Relaxed crystal structures

Li2FeN2 (Ibam), no spin, relaxed in r2SCAN:
{"group": "Ibam", "cell": {"a": 4.834, "b": 8.39, "c": 4.716}, "sites": [["Li", "8g", 0, 0.3045, 0.25], ["Fe", "4a", 0, 0, 0.25], ["N", "8j", 0.1827, 0.1244, 0]]}

CaMn2N2 (I4/mmm), relaxed in r2SCAN:
{"group": "I4/mmm", "cell": {"a": 3.417, "c": 10.729}, "sites": [["Ca", "2a", 0, 0, 0], ["Mn", "4d", 0, 0.5, 0.25], ["N", "4e", 0, 0, 0.3569]]}

CaMn2N2 (Immm), relaxed in r2SCAN:
{"group": "Immm", "cell": {"a": 3.221, "b": 3.888, "c": 10.58}, "sites": [["Ca", "2a", 0, 0, 0], ["Mn", "4i", 0, 0, 0.3028], ["N", "4j", 0.5, 0, 0.1734]]}

CaMn2N2 (P42/nmc), relaxed in r2SCAN:
{"group": "P4_2/nmc", "origin": 1, "cell": {"a": 3.614, "c": 10.665}, "sites": [["Ca", "2a", 0, 0, 0], ["Mn", "4c", 0, 0, 0.2785], ["N", "4d", 0, 0.5, 0.1522]]}
